Relaxed point defects in TiS2Se3In3 (P-3)

Each is one defect in a periodic cell, named by the atoms that it adds and removes. Nearby atoms may have rearranged, and its site needn't be the most stable one. Unless it was free, the lattice is the bulk crystal's, which may come from another functional.

One interstitial Ti atom (In36S24Se36Ti13, charge +2), relaxed in r2SCAN+rVV10:
109
Lattice="10.3479 5.9743 0 0 11.9487 0 0 0 23.2992" pbc="T T T"
S 1.988 4.617 1.307
S 5.423 10.622 1.315
S 8.906 16.592 1.312
S 0.281 1.64 1.435
S 5.461 4.644 1.377
S 0.271 7.594 1.365
S 3.708 7.603 1.376
S 7.139 7.65 1.359
S 1.99 10.548 1.415
S 8.852 10.607 1.352
S 3.748 13.619 1.426
S 7.187 13.607 1.377
Ti 2.019 12.558 2.403
Se 5.469 6.281 4.631
Se 2.03 8.275 4.622
Se 8.917 8.28 4.629
Se 8.919 12.258 4.616
Se 5.495 14.257 4.636
Se 2.023 4.284 4.68
Se 5.466 10.256 4.677
Se 8.922 16.239 4.677
Se 2.034 12.279 4.875
In 0.853 6.298 5.941
In 7.786 10.276 5.949
In 4.345 4.292 5.964
In 7.754 6.295 5.956
In 4.315 8.245 5.964
In 0.801 10.099 6.033
In 4.516 12.274 6.042
In 7.785 14.224 5.959
In 0.762 2.444 6.053
In 4.345 4.263 8.749
In 0.877 6.26 8.734
In 7.771 6.262 8.74
In 4.333 8.231 8.744
In 7.791 10.247 8.737
In 7.784 14.215 8.746
In 0.865 2.284 8.823
In 0.89 10.227 8.813
In 4.351 12.233 8.819
Se 2.044 4.282 10.027
Se 5.485 6.251 10.032
Se 2.042 8.227 10.04
Se 8.905 8.249 10.043
Se 5.497 10.217 10.027
Se 2.037 12.233 10.043
Se 8.937 12.23 10.028
Se 8.921 16.219 10.021
Se 5.498 14.234 10.05
Se 1.134 2.072 13.255
Se 4.584 4.058 13.262
Se 1.137 6.044 13.252
Se 8.03 6.047 13.253
Se 4.583 8.044 13.25
Se 1.133 10.032 13.26
Se 8.034 10.031 13.257
Se 4.584 12.023 13.251
Se 8.029 14.024 13.251
In 5.734 6.054 14.54
In 2.287 8.036 14.539
In 9.183 8.036 14.542
In 5.735 10.032 14.54
In 2.287 12.027 14.536
In 9.184 12.031 14.529
In 5.734 14.013 14.545
In 9.182 16.009 14.548
In 2.287 4.059 14.551
In 2.29 4.022 17.335
In 5.74 6.036 17.324
In 2.302 8.008 17.322
In 9.201 8.009 17.329
In 5.74 9.999 17.325
In 2.293 12.005 17.317
In 9.19 12.013 17.308
In 5.748 13.986 17.331
In 9.187 15.977 17.334
Se 1.145 2.03 18.632
Se 4.6 4.038 18.615
Se 1.132 6.019 18.609
Se 8.034 6.021 18.624
Se 4.592 8.011 18.629
Se 1.152 10.006 18.601
Se 8.054 10.016 18.595
Se 4.586 11.99 18.611
Se 8.043 13.981 18.628
S 2.029 6.601 21.833
S 5.457 6.597 21.836
S 3.727 9.589 21.825
S 7.14 9.617 21.819
S 5.475 12.616 21.85
S 8.922 12.599 21.83
S 7.196 15.58 21.825
S 0.246 3.615 21.855
S 3.767 3.593 21.872
S 8.908 6.654 21.873
S 0.318 9.588 21.862
S 2.018 12.577 21.875
Ti 1.992 2.737 23.139
Ti 0.187 11.551 23.137
Ti 3.758 5.617 23.245
Ti 1.996 8.464 23.204
Ti 8.716 8.714 23.191
Ti 3.785 11.57 23.181
Ti 7.156 11.661 23.234
Ti 5.584 14.667 23.23
Ti 0.238 5.615 23.268
Ti 7.162 5.659 23.28
Ti 5.372 8.594 23.251
Ti 8.92 14.561 23.253

One interstitial Ti atom (In36S24Se36Ti13, charge +4), relaxed in r2SCAN+rVV10:
109
Lattice="10.3479 5.9743 0 0 11.9487 0 0 0 23.2992" pbc="T T T"
Ti 0.001 5.973 -0.001
Ti 3.448 5.977 0
Ti 6.898 5.977 0.001
Ti 1.725 8.961 0.001
Ti 5.174 8.963 0.002
Ti 0.004 11.949 0
Ti 3.448 11.948 0.003
Ti 6.897 11.946 0.001
Ti 5.173 14.934 0.002
Ti 8.625 14.936 0.001
S 0.004 1.996 1.388
S 3.443 1.993 1.403
S 1.716 4.986 1.389
S 5.166 4.974 1.392
S 8.616 4.987 1.392
S 3.451 7.969 1.395
S 6.895 7.968 1.404
S 1.717 10.949 1.395
S 8.616 10.947 1.391
S 5.167 10.96 1.396
S 6.902 13.944 1.392
S 10.344 13.94 1.404
Se 2.282 3.978 4.712
Se 5.737 5.989 4.681
Se 9.202 7.98 4.702
Se 9.213 11.935 4.715
Se 5.738 13.917 4.684
Se 9.223 15.919 4.682
Se 2.303 7.973 4.792
Se 5.741 9.948 4.791
Se 2.304 11.938 4.791
In 4.598 3.974 5.903
In 8.05 5.968 5.886
In 8.047 13.933 5.91
In 1.138 1.997 6.017
In 1.147 5.96 6.023
In 4.615 7.931 6.024
In 1.118 9.951 6.024
In 8.063 9.953 6.019
In 4.614 11.968 6.02
In 4.518 3.968 8.696
In 8.096 6.042 8.678
In 8.08 13.861 8.7
In 1.142 1.996 8.799
In 1.144 5.957 8.803
In 4.561 8.011 8.832
In 1.219 9.944 8.832
In 8.059 9.954 8.8
In 4.557 11.858 8.828
Se 2.316 3.976 10.112
Se 5.826 5.85 10.124
Se 9.187 7.946 10.107
Se 2.286 11.957 10.146
Se 9.192 11.958 10.113
Se 5.808 14.04 10.144
Se 9.059 15.932 10.13
Se 2.291 7.943 10.151
Se 5.768 9.94 10.151
Ti 6.898 15.926 11.642
Se 1.16 1.987 13.148
Se 7.987 5.873 13.144
Se 1.156 5.992 13.142
Se 8.033 9.969 13.145
Se 4.737 3.979 13.163
Se 4.604 7.962 13.18
Se 1.141 9.96 13.18
Se 4.606 11.964 13.181
Se 7.97 14.064 13.17
In 2.233 3.996 14.463
In 2.304 7.976 14.493
In 9.237 8.046 14.47
In 5.741 9.962 14.492
In 2.305 11.947 14.492
In 9.234 11.903 14.462
In 5.715 6.054 14.586
In 5.698 13.866 14.614
In 9.282 15.95 14.59
In 2.333 3.987 17.271
In 9.181 7.944 17.279
In 2.303 7.979 17.271
In 5.736 9.961 17.272
In 2.306 11.941 17.272
In 9.18 11.983 17.271
In 5.747 5.983 17.378
In 5.744 13.943 17.406
In 9.205 15.938 17.383
Se 1.145 2.005 18.503
Se 1.141 5.963 18.502
Se 8.059 9.964 18.504
Se 4.582 3.994 18.61
Se 8.052 5.987 18.607
Se 4.584 7.987 18.577
Se 1.174 9.958 18.581
Se 4.585 11.926 18.587
Se 8.059 13.933 18.609
S 0.005 3.983 21.893
S 3.449 3.981 21.91
S 1.733 6.976 21.903
S 5.183 6.963 21.909
S 8.631 6.975 21.91
S 3.455 9.957 21.899
S 6.896 9.955 21.905
S 1.734 12.936 21.904
S 8.632 12.937 21.911
S 5.182 12.95 21.91
S 6.904 15.931 21.898
S 10.346 15.928 21.909
Ti 1.723 2.988 23.295
Ti 8.625 8.964 23.296

One interstitial Se atom (In36S24Se37Ti12, charge +2), relaxed in r2SCAN+rVV10:
109
Lattice="10.3479 5.9743 0 0 11.9487 0 0 0 23.2992" pbc="T T T"
S 0.079 2.042 1.266
S 3.476 2.007 1.345
S 1.772 5.026 1.34
S 8.687 5.055 1.336
S 3.507 8.031 1.339
S 6.936 7.997 1.325
S 8.662 10.949 1.333
S 1.745 10.969 1.297
S 5.217 11.015 1.344
S 5.212 5.004 1.367
S 0.045 7.986 1.355
S 6.966 13.994 1.364
Se 9.035 8.16 4.078
Se 2.488 11.751 4.421
Se 2.368 7.81 4.623
Se 5.782 13.913 4.648
Se 9.332 15.801 4.613
Se 2.396 3.967 4.672
Se 5.716 9.917 4.688
Se 9.189 11.939 4.69
Se 5.844 5.924 4.906
In 1.057 1.829 5.155
In 8.353 6.073 5.459
In 1.299 9.873 5.883
In 8.063 9.865 5.873
In 1.138 5.911 5.967
In 4.587 7.959 6.031
In 4.617 11.95 5.962
In 8.051 13.921 5.987
In 4.653 3.849 6.056
Se 10.235 6.887 7.32
In 1.061 5.912 8.732
In 7.968 9.822 8.672
In 1.189 9.937 8.665
In 4.547 3.814 8.816
In 4.49 7.97 8.798
In 4.576 11.943 8.758
In 7.975 13.889 8.768
In 0.907 1.725 9.654
Se 2.208 3.908 10.042
Se 5.699 9.934 10.041
Se 9.104 11.838 9.979
Se 2.189 7.875 10.07
Se 5.357 5.904 10.222
Se 5.739 13.862 10.15
Se 9.33 15.7 10.154
Se 2.405 11.679 10.258
In 7.883 5.818 10.64
Se 8.904 8.19 10.581
Se 1.131 1.98 13.24
Se 4.567 3.962 13.248
Se 1.11 5.979 13.214
Se 4.582 7.997 13.221
Se 8.012 13.937 13.23
Se 1.128 9.967 13.252
Se 7.982 10.028 13.317
Se 4.577 11.96 13.254
Se 7.999 5.93 13.375
In 2.261 4.007 14.527
In 2.281 7.956 14.52
In 9.197 8.063 14.546
In 5.586 5.987 14.574
In 5.682 9.98 14.596
In 2.292 11.947 14.563
In 9.193 11.996 14.577
In 5.732 13.936 14.569
In 9.228 15.816 14.594
In 2.271 3.991 17.314
In 2.286 7.957 17.309
In 9.174 7.962 17.332
In 2.286 11.962 17.34
In 5.735 13.937 17.347
In 5.712 5.993 17.354
In 5.712 9.972 17.367
In 9.188 11.98 17.355
In 9.181 15.926 17.372
Se 1.115 2.005 18.601
Se 4.572 3.986 18.599
Se 1.141 5.973 18.617
Se 8.017 5.975 18.604
Se 4.559 7.976 18.632
Se 1.153 9.952 18.601
Se 8.041 9.961 18.595
Se 4.568 11.96 18.643
Se 8.017 13.952 18.652
S 0.059 4.012 21.811
S 8.667 6.991 21.829
S 0.049 9.983 21.838
S 3.504 9.97 21.825
S 6.949 10.016 21.847
S 1.814 12.979 21.822
S 3.535 4.038 21.863
S 1.783 6.986 21.855
S 5.241 7.005 21.861
S 5.242 12.979 21.863
S 8.695 12.988 21.874
S 6.947 15.942 21.856
Ti 1.766 2.976 23.195
Ti 6.982 6.063 23.242
Ti 5.189 8.947 23.239
Ti 1.805 9.043 23.222
Ti 8.706 9.059 23.19
Ti 0.026 11.93 23.189
Ti 3.543 12.03 23.225
Ti 5.259 3.079 23.276
Ti 3.47 5.966 23.26
Ti 0.087 6.063 23.251
Ti 6.922 11.936 23.254
Ti 8.641 14.922 23.262

One interstitial S atom (In36S25Se36Ti12, charge +2), relaxed in r2SCAN+rVV10:
109
Lattice="10.3479 5.9743 0 0 11.9487 0 0 0 23.2992" pbc="T T T"
S 0.045 2.009 1.298
S 6.923 7.985 1.342
S 8.645 10.941 1.348
S 1.735 10.964 1.33
S 3.464 2.003 1.362
S 1.747 4.993 1.362
S 5.198 4.989 1.37
S 8.652 5.018 1.35
S 0.025 7.978 1.371
S 3.484 7.992 1.356
S 5.191 10.98 1.354
S 6.937 13.959 1.365
Se 8.988 8.173 4.174
Se 2.311 7.82 4.624
Se 2.374 11.774 4.593
Se 5.738 13.895 4.619
Se 9.304 15.772 4.628
Se 5.694 9.94 4.698
Se 9.156 11.931 4.717
Se 2.255 3.897 4.827
Se 5.748 5.922 4.864
In 0.903 1.775 5.383
In 8.258 6.026 5.41
In 4.612 3.824 6.033
In 1.086 5.957 6.021
In 4.538 7.981 6.013
In 1.23 9.82 5.976
In 8.01 9.899 5.955
In 4.608 11.956 5.999
In 7.988 13.908 5.99
S 9.948 6.716 7.429
In 4.615 3.819 8.781
In 1.09 5.968 8.782
In 4.534 7.999 8.776
In 1.231 9.836 8.75
In 8.013 9.919 8.759
In 4.619 11.961 8.786
In 7.986 13.903 8.775
In 0.934 1.78 9.556
In 8.193 5.99 9.651
Se 2.272 3.935 10.004
Se 5.657 5.931 10
Se 5.718 9.949 10.075
Se 9.145 11.923 10.057
Se 2.304 7.853 10.153
Se 2.388 11.729 10.203
Se 5.759 13.887 10.177
Se 9.338 15.729 10.165
Se 8.977 8.231 10.61
Se 1.157 2.002 13.245
Se 4.605 4 13.217
Se 1.143 5.992 13.215
Se 8.059 5.976 13.244
Se 4.615 7.996 13.213
Se 1.153 9.973 13.247
Se 4.602 11.968 13.236
Se 8.051 13.963 13.235
Se 8.038 10.024 13.322
In 2.31 4.02 14.52
In 5.735 5.999 14.522
In 2.316 7.971 14.518
In 9.197 7.994 14.548
In 2.313 11.957 14.547
In 5.752 13.961 14.537
In 5.72 9.984 14.569
In 9.223 12.016 14.575
In 9.209 15.931 14.556
In 2.304 3.997 17.308
In 5.752 5.995 17.31
In 2.309 7.968 17.306
In 9.2 7.97 17.329
In 5.742 9.972 17.346
In 2.305 11.966 17.329
In 5.752 13.95 17.323
In 9.203 15.943 17.338
In 9.212 11.984 17.352
Se 1.15 2.013 18.598
Se 4.607 4.001 18.588
Se 1.169 5.978 18.612
Se 8.041 5.981 18.605
Se 4.595 7.973 18.609
Se 1.168 9.96 18.594
Se 8.061 9.971 18.595
Se 4.596 11.964 18.619
Se 8.038 13.966 18.626
S 0.039 4.007 21.84
S 1.776 12.953 21.849
S 3.494 4.005 21.874
S 1.762 6.983 21.88
S 5.206 6.977 21.876
S 8.648 6.981 21.851
S 0.023 9.957 21.863
S 3.48 9.966 21.852
S 6.917 9.981 21.862
S 5.217 12.968 21.878
S 8.663 12.955 21.885
S 6.93 15.937 21.868
Ti 1.755 2.995 23.226
Ti 8.656 8.997 23.207
Ti 0.023 11.951 23.208
Ti 3.492 11.971 23.245
Ti 5.205 3.016 23.274
Ti 0.039 6.003 23.268
Ti 3.466 5.981 23.268
Ti 6.926 5.998 23.252
Ti 1.756 8.99 23.255
Ti 5.188 8.964 23.255
Ti 6.921 11.954 23.262
Ti 8.639 14.939 23.267

In in place of one Se atom (In37S24Se35Ti12, charge +1), relaxed in r2SCAN+rVV10:
108
Lattice="10.3479 5.9743 0 0 11.9487 0 0 0 23.2992" pbc="T T T"
Ti 6.927 5.976 -0.002
Ti 1.781 8.9 0.012
Ti 8.625 8.977 0.002
Ti 5.261 14.944 0.024
S 0.071 1.976 1.359
S 1.77 4.945 1.368
S 5.23 4.966 1.391
S 0.059 7.944 1.402
S 3.51 7.941 1.394
S 6.947 7.954 1.404
S 1.789 10.949 1.36
S 8.669 10.934 1.388
S 5.21 10.952 1.37
S 3.489 13.904 1.37
S 6.969 13.933 1.403
S 8.696 16.937 1.367
In 1.804 12.883 3.275
Se 5.745 5.926 4.695
Se 9.149 11.962 4.669
Se 2.234 3.931 4.827
Se 2.272 8.027 4.754
Se 9.207 7.964 4.826
Se 5.655 9.958 4.77
Se 5.574 13.812 4.785
Se 9.334 15.964 4.798
In 4.592 3.96 6.037
In 8.018 5.936 6.037
In 1.061 6.037 6.015
In 4.591 7.898 6.018
In 7.977 10.015 6.022
In 7.999 13.932 5.975
In 1.348 10.143 6.091
In 4.258 11.833 6.082
In 1.135 1.937 6.215
In 4.583 3.97 8.813
In 7.994 5.942 8.811
In 1.098 5.961 8.794
In 4.585 7.907 8.798
In 8.017 9.956 8.798
In 8.012 13.925 8.769
In 1.143 9.95 8.891
In 4.538 11.905 8.885
In 1.148 1.899 9.024
Se 2.276 3.991 10.091
Se 5.72 5.939 10.122
Se 2.289 7.914 10.09
Se 9.126 7.951 10.099
Se 5.731 9.9 10.093
Se 9.156 11.946 10.08
Se 5.728 13.922 10.083
Se 9.152 15.904 10.085
Se 2.292 11.887 10.269
Se 1.148 2.001 13.241
Se 4.6 3.979 13.235
Se 1.145 5.971 13.23
Se 8.047 5.97 13.233
Se 4.596 7.971 13.235
Se 1.148 9.951 13.244
Se 8.052 9.959 13.23
Se 4.603 11.948 13.238
Se 8.046 13.944 13.231
In 2.304 3.991 14.524
In 5.747 5.977 14.518
In 2.297 7.958 14.523
In 9.192 7.965 14.52
In 5.755 9.959 14.522
In 2.299 11.952 14.518
In 9.196 11.955 14.519
In 5.751 13.941 14.523
In 9.196 15.932 14.526
In 2.301 3.987 17.304
In 5.748 5.983 17.302
In 2.302 7.964 17.305
In 9.193 7.966 17.302
In 5.749 9.954 17.301
In 2.302 11.951 17.299
In 9.199 11.952 17.301
In 5.749 13.941 17.304
In 9.197 15.931 17.308
Se 1.144 1.992 18.583
Se 4.605 3.986 18.589
Se 1.147 5.971 18.594
Se 8.044 5.97 18.593
Se 4.595 7.968 18.595
Se 1.156 9.957 18.587
Se 8.051 9.958 18.586
Se 4.599 11.942 18.588
Se 8.044 13.94 18.595
S 0.038 3.978 21.865
S 3.534 3.968 21.902
S 5.245 6.943 21.899
S 1.797 6.963 21.897
S 8.668 6.979 21.878
S 0.066 9.914 21.901
S 3.52 9.914 21.867
S 6.953 9.94 21.902
S 1.794 12.921 21.86
S 5.269 12.949 21.881
S 8.691 12.921 21.903
S 6.962 15.907 21.889
Ti 1.75 3.025 23.192
Ti 0.007 11.94 23.18
Ti 3.519 11.931 23.199
Ti 0.026 5.976 23.297
Ti 3.488 5.96 23.278
Ti 5.204 8.964 23.287
Ti 6.934 11.955 23.287
Ti 8.663 14.949 23.282

In in place of one Se atom (In37S24Se35Ti12, charge +3), relaxed in r2SCAN+rVV10:
108
Lattice="10.3479 5.9743 0 0 11.9487 0 0 0 23.2992" pbc="T T T"
Ti 1.724 2.99 0.002
Ti 5.174 2.989 0.005
Ti 3.448 5.975 -0.001
Ti 6.897 5.975 0.001
Ti 10.343 5.976 0
Ti 5.174 8.961 -0.001
Ti 8.623 8.963 0.003
Ti 3.45 11.949 0.001
Ti 6.899 11.948 0.003
Ti 10.346 11.95 0.001
Ti 8.622 14.936 0.004
S 0.003 1.994 1.396
S 3.442 1.992 1.41
S 1.715 4.988 1.394
S 5.163 4.975 1.395
S 8.613 4.989 1.397
S 3.451 7.97 1.393
S 6.892 7.968 1.407
S 1.714 10.944 1.389
S 8.615 10.948 1.398
S 5.163 10.96 1.397
S 6.902 13.944 1.398
S 10.343 13.941 1.407
Se 2.302 11.946 4.591
Se 2.307 4.006 4.721
Se 5.75 5.976 4.713
Se 2.313 7.938 4.732
Se 9.152 7.976 4.725
Se 5.777 9.923 4.729
Se 9.203 11.959 4.749
Se 5.761 13.955 4.725
Se 9.171 15.929 4.733
In 1.155 1.964 5.838
In 1.162 9.973 5.863
In 4.574 11.938 5.851
In 4.606 3.994 6.004
In 1.142 5.973 6.038
In 8.025 5.974 6.02
In 4.611 7.943 6.023
In 8.057 9.975 6.041
In 8.05 13.932 6.038
In 1.059 2.122 8.64
In 1.1 9.867 8.678
In 4.731 11.932 8.659
In 4.603 3.99 8.78
In 1.126 5.967 8.828
In 8.031 5.974 8.794
In 4.61 7.949 8.797
In 8.061 9.978 8.828
In 8.058 13.918 8.828
Se 2.296 3.914 10.093
Se 5.746 5.963 10.103
Se 9.24 7.944 10.097
Se 2.295 8.014 10.096
Se 5.714 9.98 10.101
Se 9.198 11.951 10.15
Se 5.693 13.903 10.091
Se 9.248 15.955 10.098
In 2.299 11.889 11.322
Se 4.61 3.994 13.148
Se 8.034 5.977 13.149
Se 4.611 7.958 13.144
Se 1.211 1.877 13.241
Se 1.158 5.974 13.17
Se 8.054 9.962 13.156
Se 8.044 13.957 13.176
Se 1.209 10.043 13.272
Se 4.478 11.937 13.252
In 2.344 4.009 14.469
In 5.749 5.978 14.481
In 2.358 7.923 14.487
In 9.147 7.953 14.47
In 5.77 9.9 14.472
In 9.2 11.961 14.472
In 5.75 13.992 14.477
In 9.144 15.965 14.49
In 2.299 11.949 14.82
In 9.2 11.949 17.244
In 2.293 3.966 17.261
In 5.747 5.969 17.263
In 2.306 7.969 17.274
In 9.202 7.964 17.267
In 5.75 9.949 17.264
In 5.741 13.926 17.267
In 9.211 15.936 17.28
In 2.3 11.956 17.576
Se 4.595 3.972 18.525
Se 1.152 5.964 18.513
Se 8.045 5.971 18.537
Se 4.602 7.96 18.542
Se 8.054 9.959 18.522
Se 8.045 13.94 18.516
Se 1.1 2.061 18.632
Se 1.125 9.888 18.628
Se 4.681 11.927 18.622
S 0.004 3.982 21.902
S 3.446 3.979 21.911
S 1.73 6.974 21.906
S 5.182 6.964 21.909
S 8.63 6.977 21.91
S 3.454 9.957 21.897
S 6.897 9.956 21.911
S 1.733 12.937 21.912
S 8.629 12.938 21.911
S 5.18 12.952 21.917
S 6.902 15.93 21.902
S 10.341 15.929 21.916
Ti 1.723 8.958 23.296

Ti in place of one In atom (In35S24Se36Ti13, charge +1), loosely relaxed in r2SCAN+rVV10:
108
Lattice="10.3479 5.9743 0 0 11.9487 0 0 0 23.2992" pbc="T T T"
Ti 1.711 3 0.007
Ti 5.161 3.008 0.019
Ti 3.432 5.989 0.005
Ti 6.885 5.995 0.007
Ti 10.334 5.989 0.016
Ti 1.712 8.986 0.023
Ti 5.159 8.978 0.015
Ti 8.608 8.983 0.007
Ti 3.441 11.968 0.036
Ti 6.881 11.963 0.028
Ti 10.337 11.968 0.005
Ti 8.608 14.949 0.026
S 3.425 2.015 1.425
S 1.701 5.009 1.4
S 5.146 4.994 1.402
S 8.596 5.012 1.408
S 3.44 7.986 1.401
S 6.88 7.985 1.418
S 10.338 7.993 1.399
S 1.697 10.967 1.429
S 5.154 10.975 1.424
S 8.603 10.961 1.404
S 6.884 13.965 1.424
S 10.328 13.955 1.423
Se 2.344 3.938 4.683
Se 5.826 5.956 4.677
Se 2.332 7.899 4.667
Se 9.219 7.909 4.676
Se 9.27 11.906 4.684
Se 9.251 15.909 4.668
Se 5.736 13.789 4.922
Se 5.705 10.069 4.972
Se 2.519 11.903 4.955
In 1.173 1.95 5.943
In 4.65 3.97 5.94
In 4.627 7.914 5.949
In 1.199 9.891 5.941
In 8.126 13.903 5.941
In 1.205 5.92 5.99
In 8.102 5.924 5.999
In 8.111 9.912 5.956
In 4.657 11.954 6.64
In 1.108 2.062 8.717
In 4.556 4.055 8.712
In 4.536 7.829 8.717
In 1.142 9.783 8.71
In 8.205 9.924 8.728
In 8.214 13.891 8.714
In 1.177 5.922 8.789
In 8.081 5.939 8.783
Ti 4.643 11.969 9.548
Se 5.774 9.903 9.929
Se 2.288 11.896 9.934
Se 5.838 13.997 9.983
Se 2.33 3.937 10.097
Se 5.776 5.952 10.081
Se 2.319 7.906 10.114
Se 9.222 7.925 10.104
Se 9.232 11.91 10.104
Se 9.245 15.899 10.079
Se 4.614 11.967 13.083
Se 1.158 2.014 13.17
Se 4.61 4.007 13.173
Se 1.162 5.986 13.188
Se 8.06 5.983 13.172
Se 4.609 7.983 13.172
Se 1.168 9.97 13.171
Se 8.068 9.973 13.171
Se 8.069 13.959 13.176
In 5.761 9.983 14.439
In 2.321 11.97 14.436
In 5.76 13.956 14.439
In 2.314 3.998 14.477
In 5.766 5.996 14.47
In 2.311 7.98 14.476
In 9.206 7.974 14.47
In 9.21 11.966 14.477
In 9.218 15.953 14.473
In 5.755 9.988 17.234
In 2.324 11.967 17.232
In 5.754 13.95 17.232
In 2.311 4.002 17.256
In 5.762 5.992 17.252
In 2.307 7.979 17.256
In 9.205 7.981 17.257
In 9.211 11.965 17.258
In 9.208 15.951 17.255
Se 1.163 2.001 18.528
Se 4.618 3.992 18.528
Se 1.159 5.985 18.548
Se 8.057 5.986 18.546
Se 4.613 7.993 18.525
Se 1.169 9.982 18.529
Se 8.052 9.974 18.531
Se 4.611 11.965 18.538
Se 8.047 13.958 18.528
S 1.724 1.003 21.931
S 3.437 3.997 21.92
S 6.888 3.994 21.919
S 1.713 6.999 21.923
S 5.168 6.987 21.92
S 8.616 6.991 21.923
S 3.436 9.979 21.924
S 6.879 9.979 21.925
S 10.337 9.975 21.907
S 5.163 12.962 21.938
S 8.61 12.962 21.931
S 10.332 15.948 21.931

Ti in place of one In atom (In35S24Se36Ti13, charge +3), relaxed in r2SCAN+rVV10:
108
Lattice="10.3479 5.9743 0 0 11.9487 0 0 0 23.2992" pbc="T T T"
Ti 5.256 3.092 0.007
Ti 0.062 6.088 0
Ti 6.896 11.933 0.003
Ti 3.519 12.062 0.004
Ti 8.624 14.929 0.003
S 3.453 2.028 1.412
S 0.038 2.072 1.396
S 5.178 5.016 1.391
S 1.755 5.06 1.39
S 8.654 5.067 1.395
S 0.006 8.001 1.411
S 3.484 8.046 1.389
S 6.904 8.003 1.408
S 1.73 10.982 1.39
S 5.205 11.03 1.41
S 8.633 10.982 1.395
S 6.93 14.023 1.419
Se 2.233 7.834 4.643
Se 2.242 3.95 4.68
Se 8.953 7.938 4.655
Se 2.101 11.888 4.698
Se 8.946 15.806 4.661
Se 5.649 5.904 4.754
Se 9.1 11.876 4.786
Se 5.554 9.998 5.094
Se 5.56 13.768 5.077
In 0.932 2.007 5.831
In 0.942 9.787 5.792
In 1.078 5.903 6.017
In 7.955 5.9 6.019
In 4.462 3.974 6.078
In 4.447 7.831 6.056
In 7.986 9.9 6.109
In 7.981 13.833 6.109
In 4.186 11.89 6.231
In 1.127 2.107 8.6
In 1.136 9.713 8.57
In 1.214 5.918 8.826
In 8.086 5.904 8.797
In 4.55 7.804 8.833
Se 2.951 11.896 8.799
In 4.567 4.006 8.86
In 8.286 9.882 8.868
In 8.262 13.863 8.864
Se 5.841 9.915 10.018
Se 2.298 3.877 10.147
Se 9.347 7.817 10.124
Se 2.297 7.968 10.142
Se 5.879 13.925 10.126
Se 9.353 15.93 10.101
Se 5.813 5.927 10.167
Se 9.303 11.879 10.203
Ti 4.711 11.913 10.555
Se 1.185 2.005 13.147
Se 8.085 5.983 13.148
Se 1.197 9.976 13.147
Se 8.09 9.971 13.149
Se 4.573 11.941 13.059
Se 4.627 3.997 13.156
Se 1.202 5.988 13.174
Se 4.633 7.977 13.15
Se 8.088 13.956 13.159
In 2.333 3.996 14.479
In 5.8 5.989 14.461
In 2.338 7.982 14.477
In 9.225 7.968 14.461
In 5.826 9.902 14.456
In 2.21 11.969 14.503
In 9.25 11.966 14.467
In 5.814 14.013 14.452
In 9.239 15.96 14.46
In 5.794 5.988 17.245
In 9.229 7.975 17.25
In 9.247 11.967 17.245
In 9.234 15.954 17.247
In 2.329 4.002 17.253
In 2.332 7.979 17.253
In 5.779 9.982 17.255
In 2.34 11.97 17.294
In 5.773 13.943 17.253
Se 1.175 2.014 18.532
Se 4.639 3.99 18.508
Se 1.187 5.987 18.537
Se 8.084 5.985 18.532
Se 4.638 7.984 18.511
Se 1.185 9.97 18.529
Se 8.082 9.976 18.508
Se 4.64 11.959 18.537
Se 8.073 13.955 18.502
S 1.782 1.053 21.905
S 0.026 4.014 21.888
S 3.489 4.044 21.901
S 6.924 4.011 21.898
S 1.751 7.009 21.899
S 5.228 7.033 21.9
S 8.653 7.011 21.9
S 0.032 10.019 21.904
S 3.476 9.991 21.891
S 6.934 10.027 21.905
S 5.207 12.984 21.911
S 8.671 13.007 21.911
Ti 1.732 2.981 23.288
Ti 3.446 5.961 23.283
Ti 6.961 6.09 23.295
Ti 5.179 8.957 23.294
Ti 1.805 9.061 23.288
Ti 8.706 9.066 23.291
Ti 10.345 17.912 23.287
